Relaxed structures from a DFT study of the aqueous equilibrium [Cu(H2O)6]²⁺ + C2F3O2⁻ ⇌ [Cu(C2F3O2)(H2O)5]⁺ + H2O; ligand, in any protonation state: trifluoroacetate

They can include metastable forms and fragments. Learned potentials proposed many of the starting structures.

A dissolved species (2 C, 1 Cu, 3 F, 10 H and 7 O atoms, charge +1, doublet), relaxed in B3LYP-D4 in a continuum of water:
23
pbc="F F F"
Cu 0.354 0.023 0.695
O -0.026 -0.318 -1.227
C -0.998 0.116 -1.909
C -1.002 -0.442 -3.367
F -2.029 0.025 -4.085
F -1.083 -1.787 -3.361
F 0.133 -0.109 -4.009
O -1.903 0.888 -1.579
O -1.125 1.38 0.909
O 1.844 1.737 0.153
O 0.891 0.239 2.65
O 1.844 -1.358 0.519
O -1.108 -1.697 1.333
H -1.753 1.133 1.608
H -1.626 1.338 0.05
H 2.688 1.683 0.629
H 1.489 2.609 0.385
H 0.87 1.166 2.942
H 0.287 -0.234 3.247
H 2.619 -1.165 1.073
H 2.182 -1.437 -0.389
H -0.694 -2.397 1.861
H -1.854 -1.392 1.873

A dissolved species (2 C, 1 Cu, 3 F, 8 H and 6 O atoms, charge +1, doublet), relaxed in B3LYP-D4 in a continuum of water:
20
pbc="F F F"
Cu 0.663 0.418 0.674
O 0.497 -1.01 -2.312
C -0.239 -1.42 -1.412
C -1.28 -2.532 -1.752
F -1.107 -3.025 -2.982
F -2.53 -2.034 -1.68
F -1.201 -3.554 -0.882
O -0.303 -1.056 -0.2
O -0.107 -0.28 2.401
O -0.886 1.969 0.17
O 1.808 1.656 1.772
O 1.857 0.758 -0.89
H -1.738 1.576 -0.08
H 2.239 2.363 1.262
H -0.323 0.395 3.066
H 1.831 1.682 -1.193
H 1.487 0.202 -1.628
H 1.351 2.1 2.507
H -0.922 -0.794 2.268
H -1.098 2.583 0.891

A dissolved species (2 C, 1 Cu, 3 F, 6 H and 5 O atoms, charge +1, doublet), relaxed in B3LYP-D4 in a continuum of water:
17
pbc="F F F"
Cu -0.555 -0.401 -0.934
O 0.376 0.697 0.374
C 1.144 0.316 1.312
C 1.659 1.509 2.176
F 0.632 2.122 2.793
F 2.277 2.424 1.409
F 2.522 1.108 3.115
O 1.504 -0.823 1.608
O -1.309 1.29 -1.639
O 0.309 -2.074 -0.373
O -1.526 -1.396 -2.346
H -2.222 1.266 -1.976
H -0.3 -2.809 -0.184
H -1.657 -2.346 -2.18
H -1.268 2.03 -1.008
H -2.393 -1.045 -2.616
H 0.808 -1.87 0.467

A dissolved species (2 C, 1 Cu, 3 F, 10 H and 7 O atoms, charge +1, doublet), relaxed in B3LYP-D4 in a continuum of water:
23
pbc="F F F"
Cu -0.492 0.033 0.616
O 1.194 0.068 -0.434
C 1.325 0.281 -1.673
C 2.801 0.117 -2.154
F 3.587 1.057 -1.594
F 2.915 0.228 -3.482
F 3.292 -1.085 -1.798
O 0.471 0.596 -2.508
O 0.64 -0.701 2.146
O -0.114 2.183 1.431
O -2.115 -0.111 1.836
O -1.606 0.83 -0.87
O -0.947 -2.143 -0.143
H 0.155 -1.289 2.749
H 1.404 -1.215 1.833
H -0.023 2.226 2.396
H -0.828 2.806 1.223
H -2.599 0.728 1.923
H -2.768 -0.754 1.509
H -2.392 0.298 -1.075
H -1.016 0.79 -1.67
H -1.228 -2.77 0.542
H -1.656 -2.171 -0.805

A dissolved species with 12 outer waters (2 C, 1 Cu, 3 F, 34 H and 19 O atoms, charge +1, doublet), relaxed in B3LYP-D4 in a continuum of water:
59
pbc="F F F"
Cu -0.087 -0.07 0.428
O 1.741 -0.395 -0.373
C 2.094 -0.255 -1.57
C 3.551 -0.714 -1.891
F 4.133 -1.365 -0.878
F 4.318 0.354 -2.189
F 3.563 -1.529 -2.963
O 1.459 0.208 -2.532
O 0.614 -1.115 1.995
O 0.425 2.106 1.363
O -1.907 0.207 1.336
O -0.675 1.03 -1.13
O -0.893 -2.096 -0.594
H 0.01 -1.035 2.772
H 1.493 -0.732 2.316
H 0.551 2.053 2.34
H -0.434 2.552 1.224
H -2.18 1.156 1.194
H -2.6 -0.364 0.914
H -1.538 0.72 -1.51
H 0.002 0.863 -1.829
H -0.27 -2.786 -0.277
H -0.796 -2.022 -1.573
O -2.931 0.072 -2.312
H -3.294 -0.503 -1.603
H -2.317 -0.508 -2.818
O -2.314 2.804 0.875
H -2.74 2.855 -0.02
H -2.884 3.31 1.472
O 2.554 2.779 -0.182
H 1.751 2.611 0.373
H 2.71 3.733 -0.12
O -3.513 2.758 -1.584
H -3.13 3.379 -2.223
H -3.326 1.869 -1.954
O 0.769 1.644 4.054
H 0.036 1.001 4.196
H 0.688 2.311 4.751
O 2.766 -0.022 3.015
H 2.253 0.67 3.484
H 3.34 0.46 2.368
O -1.165 -0.316 3.912
H -1.702 -0.099 3.115
H -1.749 -0.783 4.528
O -3.429 -1.505 -0.071
H -4.073 -2.158 0.24
H -2.576 -1.984 -0.232
O -0.824 -1.487 -3.266
H -0.015 -0.944 -3.274
H -0.73 -2.14 -4
O 4.362 1.267 1.2
H 4.985 1.863 1.642
H 3.76 1.86 0.682
O 0.986 -3.593 0.761
H 0.678 -4.342 1.292
H 0.927 -2.812 1.355
O -0.571 -3.308 -5.311
H -0.528 -4.225 -4.998
H -1.325 -3.295 -5.922
